Relaxed structures: Fm-3m TaC(100) on Pm-3n Nb3Au(100)

5 cells of TaC(100) on 2 of Nb3Au(100), with [031] along [011]; the film is strained by +4.5% and +4.5% in the plane and −1.2% along its normal. The learned potential PET-MAD placed the film on the substrate, for up to three pairs of terminations. DFT then relaxed up to 6 Å on each side of the interface, with the rest of the substrate held and the rest of the film rigid, and the same atoms of each slab alone.

The interface (10 Au, 30 C, 30 Nb and 30 Ta atoms), relaxed in r2SCAN+rVV10:
100
Lattice="5.2034 5.2034 0 -5.2034 5.2034 0 0 0 38.4" pbc="T T F"
Au -2.601 7.787 7.015
Au 2.603 7.787 7.015
Nb -3.965 5.186 7.132
Nb -1.243 5.188 7.138
Nb 1.238 5.186 7.132
Nb 3.96 5.188 7.138
Nb 0.001 2.594 8.154
Nb 0.001 7.797 8.154
Nb -2.605 3.907 9.561
Nb 2.598 3.907 9.561
Au 0.001 5.194 9.636
Nb -2.602 6.502 9.568
Nb 2.601 6.502 9.568
Au 0.001 10.397 9.636
Nb -0.002 2.594 10.817
Nb -0.002 7.797 10.817
Au -2.602 2.602 12.168
Au 2.602 2.602 12.168
Nb -3.902 5.203 12.168
Nb -1.301 5.203 12.168
Nb 1.301 5.203 12.168
Nb 3.902 5.203 12.168
Nb 0 2.632 13.438
Nb 0 7.771 13.437
Au -5.202 5.201 14.631
Nb 2.587 3.892 14.735
Nb -2.584 6.508 14.727
Nb 2.604 6.536 14.846
Nb -2.603 3.864 14.858
Au 0.001 5.2 14.883
Nb -0.026 2.638 15.993
Nb 0.026 7.762 15.992
Nb -3.758 5.177 17.024
Nb 3.759 5.225 17.021
Au -2.603 7.801 17.314
Au 2.601 7.8 17.59
Nb 1.251 5 18.065
Nb -1.25 5.396 18.058
Nb 0.234 1.803 18.461
Nb -0.238 8.598 18.462
C 1.548 4.691 20.268
C -1.552 5.71 20.266
Ta -3.523 4.615 20.421
Ta 3.521 5.789 20.421
Ta -2.602 7.798 20.39
C 2.6 7.802 20.353
C 0.511 1.566 20.466
Ta -0.597 3.649 20.487
Ta 0.591 6.753 20.487
C -0.514 8.834 20.467
Ta 1.563 4.639 22.529
Ta -1.565 5.763 22.532
C -2.603 7.802 22.542
Ta 0.549 1.513 22.574
C -0.52 3.648 22.582
C -3.633 4.683 22.557
C 3.63 5.718 22.557
C 0.516 6.753 22.583
Ta 2.6 7.803 22.619
Ta -0.552 8.888 22.574
C 0.518 1.556 24.781
Ta -0.515 3.641 24.765
Ta -3.643 4.681 24.762
C 1.555 4.675 24.755
C -1.558 5.727 24.755
Ta 3.637 5.722 24.762
Ta 0.511 6.754 24.765
Ta -2.6 7.803 24.757
C 2.602 7.802 24.776
C -0.523 8.843 24.781
Ta 0.519 1.558 26.961
C -0.522 3.639 26.961
C -3.644 4.68 26.961
Ta 1.56 4.68 26.961
Ta -1.562 5.721 26.961
C 3.641 5.721 26.961
C 0.519 6.761 26.961
C -2.603 7.802 26.961
Ta 2.6 7.802 26.961
Ta -0.522 8.843 26.961
Ta -0.521 3.639 29.117
Ta -3.643 4.679 29.117
Ta 3.642 5.72 29.117
Ta 0.52 6.761 29.117
Ta -2.602 7.801 29.117
C 0.52 1.557 29.18
C 1.561 4.679 29.18
C -1.561 5.72 29.18
C 2.602 7.801 29.18
C -0.521 8.842 29.18
Ta 0.522 1.56 31.214
Ta -2.6 2.601 31.214
Ta 1.562 4.682 31.214
Ta -1.56 5.723 31.214
Ta -0.519 8.845 31.214
C -0.519 3.638 31.412
C -3.641 4.679 31.412
C 3.644 5.719 31.412
C 0.522 6.76 31.412
C -2.6 7.801 31.412

The strained slab of Fm-3m TaC(100) alone (30 C and 30 Ta atoms), relaxed in r2SCAN+rVV10:
60
Lattice="5.2034 5.2034 0 -5.2034 5.2034 0 0 0 25.6" pbc="T T F"
C 0.511 1.559 7.274
C 1.551 4.681 7.274
C -1.571 5.722 7.274
C 2.592 7.803 7.274
C -0.53 8.844 7.274
Ta 2.592 2.6 7.437
Ta -0.53 3.641 7.437
Ta -3.652 4.681 7.437
Ta 3.633 5.722 7.437
Ta 0.511 6.763 7.437
Ta 0.511 1.559 9.532
C 2.592 2.6 9.477
C -0.53 3.64 9.477
C -3.652 4.681 9.477
Ta 1.551 4.681 9.532
Ta -1.571 5.722 9.532
C 3.633 5.722 9.477
C 0.511 6.762 9.477
Ta 2.592 7.803 9.532
Ta -0.53 8.844 9.532
C 0.511 1.56 11.716
Ta 2.592 2.601 11.681
Ta -0.53 3.641 11.681
Ta -3.652 4.682 11.681
C 1.552 4.682 11.716
C -1.57 5.723 11.716
Ta 3.633 5.723 11.681
Ta 0.511 6.763 11.681
C 2.592 7.804 11.716
C -0.53 8.845 11.716
Ta 0.511 1.559 13.897
C 2.592 2.6 13.897
C -0.53 3.64 13.897
C -3.652 4.681 13.897
Ta 1.551 4.681 13.897
Ta -1.571 5.722 13.897
C 3.633 5.722 13.897
C 0.511 6.762 13.897
Ta 2.592 7.803 13.897
Ta -0.53 8.844 13.897
C 0.512 1.558 16.116
Ta 2.593 2.599 16.052
Ta -0.529 3.64 16.052
Ta -3.651 4.681 16.052
C 1.553 4.68 16.116
C -1.569 5.721 16.116
Ta 3.634 5.721 16.052
Ta 0.511 6.762 16.052
C 2.593 7.802 16.116
C -0.529 8.843 16.116
Ta 0.513 1.561 18.15
Ta 1.554 4.683 18.15
Ta -1.568 5.724 18.15
Ta 2.595 7.805 18.15
Ta -0.527 8.846 18.15
C 2.595 2.599 18.347
C -0.527 3.639 18.347
C -3.649 4.68 18.347
C 3.635 5.721 18.347
C 0.513 6.761 18.347

The interface (10 Au, 30 C, 30 Nb and 30 Ta atoms), relaxed in r2SCAN+rVV10:
100
Lattice="5.2034 5.2034 0 -5.2034 5.2034 0 0 0 38.4" pbc="T T F"
Nb -0.01 2.581 6.849
Nb -0.01 7.784 6.849
Au 0.007 5.185 7.885
Au 0.007 10.388 7.885
Nb -2.597 3.86 8.063
Nb 2.607 3.86 8.063
Nb -2.601 6.529 8.069
Nb 2.603 6.529 8.069
Nb 0.004 2.588 9.272
Nb 0.004 7.791 9.272
Nb -3.901 5.195 10.554
Nb -1.299 5.197 10.552
Nb 1.302 5.195 10.554
Nb 3.904 5.197 10.552
Au -2.599 7.797 10.617
Au 2.605 7.797 10.617
Nb 0 2.602 11.887
Nb 0 7.805 11.887
Au 0 0 13.188
Nb -2.602 3.902 13.188
Nb 2.602 3.902 13.188
Au 0 5.203 13.188
Nb -2.602 6.504 13.188
Nb 2.602 6.504 13.188
Nb 0.016 2.601 14.503
Nb 0.02 7.8 14.501
Nb -3.869 5.198 15.726
Nb -1.292 5.163 15.75
Nb 1.343 5.177 15.718
Au -2.606 2.616 15.801
Nb 3.95 5.257 15.808
Au -2.549 7.809 15.763
Nb 0.062 2.548 17.113
Nb -0.013 7.794 17.09
Au 0.049 5.277 18.187
Nb 2.768 6.438 18.285
Nb -2.748 6.57 18.344
Au 0.123 10.265 18.278
Nb -2.438 3.879 18.414
Nb 2.685 3.874 18.367
C 2.344 2.511 20.331
C -3.81 4.518 20.399
C 3.293 5.656 20.424
Ta 0.095 1.631 20.53
C -0.86 3.557 20.464
C 0.267 6.665 20.53
Ta -0.668 8.59 20.576
Ta 1.232 4.673 20.673
Ta -1.68 5.573 20.708
Ta 2.232 7.673 20.757
C 0.237 1.473 22.671
Ta 2.307 2.521 22.672
Ta -3.915 4.662 22.688
Ta 3.406 5.58 22.685
C -0.792 8.749 22.705
Ta -0.814 3.512 22.775
C 1.295 4.578 22.771
C -1.836 5.639 22.79
Ta 0.248 6.659 22.823
C 2.329 7.709 22.821
Ta 0.243 1.445 24.914
C 2.325 2.507 24.912
C -0.798 3.545 24.945
C -3.919 4.59 24.918
Ta 1.311 4.558 24.933
Ta -1.871 5.648 24.937
C 3.375 5.622 24.921
Ta 2.331 7.719 24.947
Ta -0.79 8.772 24.918
C 0.245 6.672 24.964
C 0.246 1.466 27.131
Ta 2.328 2.506 27.131
Ta -0.794 3.547 27.131
Ta -3.916 4.588 27.131
C 1.287 4.588 27.131
C -1.835 5.628 27.131
Ta 3.368 5.628 27.131
Ta 0.246 6.669 27.131
C 2.328 7.71 27.131
C -0.794 8.75 27.131
Ta 0.247 1.465 29.287
Ta 1.288 4.587 29.287
Ta -1.834 5.628 29.287
Ta 2.328 7.709 29.287
Ta -0.794 8.75 29.287
C 2.329 2.505 29.35
C -0.793 3.546 29.35
C -3.915 4.587 29.35
C 3.369 5.627 29.35
C 0.248 6.668 29.35
Ta 2.33 2.508 31.385
Ta -0.792 3.549 31.385
Ta -3.914 4.59 31.385
Ta 3.371 5.63 31.385
Ta 0.249 6.671 31.385
C 0.249 1.464 31.582
C 1.29 4.586 31.582
C -1.832 5.627 31.582
C 2.33 7.708 31.582
C -0.792 8.749 31.582
